Relaxed structures: R-3 Mo3Te4(10-11) on Pmc21 ScAlN2(010) [wurtzite (10-10)]

2 cells of Mo3Te4(10-11) on 6 of ScAlN2(010), with [10-1-2] along [001]; the film is strained by +0.3% and −3.0% in the plane and +0.8% along its normal. The learned potential PET-MAD placed the film on the substrate, for up to three pairs of terminations. DFT then relaxed up to 6 Å on each side of the interface, with the rest of the substrate held and the rest of the film rigid, and the same atoms of each slab alone.

The strained slab of R-3 Mo3Te4(10-11) alone (24 Mo and 32 Te atoms), relaxed in r2SCAN+rVV10:
56
Lattice="0 9.8678 0 -9.9652 0 0 0 0 25.6" pbc="T T F"
Te -6.67 4.434 6.532
Te -1.688 9.368 6.532
Te -9.782 2.892 7.136
Te -4.8 7.825 7.136
Mo -9.236 0.293 7.469
Te -3.539 2.601 7.484
Mo -4.254 5.227 7.469
Te -8.521 7.535 7.484
Te -6.676 0.876 8.223
Te -1.694 5.81 8.223
Mo -1.401 1.231 8.7
Mo -6.383 6.165 8.7
Mo -5.795 3.523 8.956
Mo -0.812 8.457 8.956
Mo -8.931 1.9 9.551
Mo -3.949 6.834 9.551
Mo -3.324 4.192 9.788
Mo -8.307 9.126 9.788
Te -8.033 4.536 10.182
Te -3.05 9.47 10.182
Te -1.178 2.82 10.977
Te -6.161 7.753 10.977
Mo -0.485 0.195 11.085
Mo -5.468 5.128 11.085
Te -4.85 2.476 11.289
Te -9.832 7.41 11.289
Te -7.933 1.006 11.94
Te -2.95 5.94 11.94
Te -6.622 4.861 13.648
Te -1.64 9.795 13.648
Te -9.749 3.404 14.294
Te -4.766 8.338 14.294
Mo -9.096 0.772 14.511
Mo -4.114 5.706 14.511
Te -3.437 3.074 14.596
Te -8.419 8.008 14.596
Te -6.55 1.314 15.463
Te -1.568 6.248 15.463
Mo -1.294 1.682 15.789
Mo -6.277 6.616 15.789
Mo -5.645 3.948 16.034
Mo -0.662 8.882 16.034
Mo -8.851 2.34 16.649
Mo -3.868 7.273 16.649
Mo -3.252 4.652 16.924
Mo -8.235 9.585 16.924
Te -2.989 0.042 17.272
Te -7.972 4.976 17.272
Mo -0.438 0.595 18.106
Mo -5.42 5.529 18.106
Te -1.12 3.248 18.16
Te -6.103 8.181 18.16
Te -4.807 2.922 18.443
Te -9.79 7.856 18.443
Te -8.009 1.431 19.093
Te -3.027 6.365 19.093
